Relaxed crystal structures

Ge2SiO6 (P-421m), relaxed in r2SCAN:
{"group": "P-42_1m", "cell": {"a": 4.333, "c": 8.425}, "sites": [["Si", "2c", 0, 0.5, 0.0796], ["Ge", "2c", 0, 0.5, 0.413], ["Ge", "2c", 0, 0.5, 0.7571], ["O", "4e", 0.303, 0.803, 0.0743], ["O", "4e", 0.3057, 0.8057, 0.4144], ["O", "4e", 0.3106, 0.8106, 0.7615]]}

Ge5SiO12 (P-1), relaxed in r2SCAN:
{"group": "P-1", "cell": {"a": 7.269, "b": 4.284, "c": 5.272, "alpha": 90.19, "beta": 101.82, "gamma": 90.21}, "sites": [["Si", "1a", 0, 0, 0], ["Ge", "1g", 0, 0.5, 0.5], ["Ge", "2i", 0.3313, -0.0011, 0.7975], ["Ge", "2i", 0.3325, 0.5026, 0.2923], ["O", "2i", 0.1038, 0.2105, 0.7736], ["O", "2i", 0.1086, 0.2729, 0.2603], ["O", "2i", 0.2123, 0.7794, 0.0388], ["O", "2i", 0.2225, 0.724, 0.539], ["O", "2i", 0.4477, 0.2358, 0.0953], ["O", "2i", 0.4458, 0.2646, 0.5975]]}
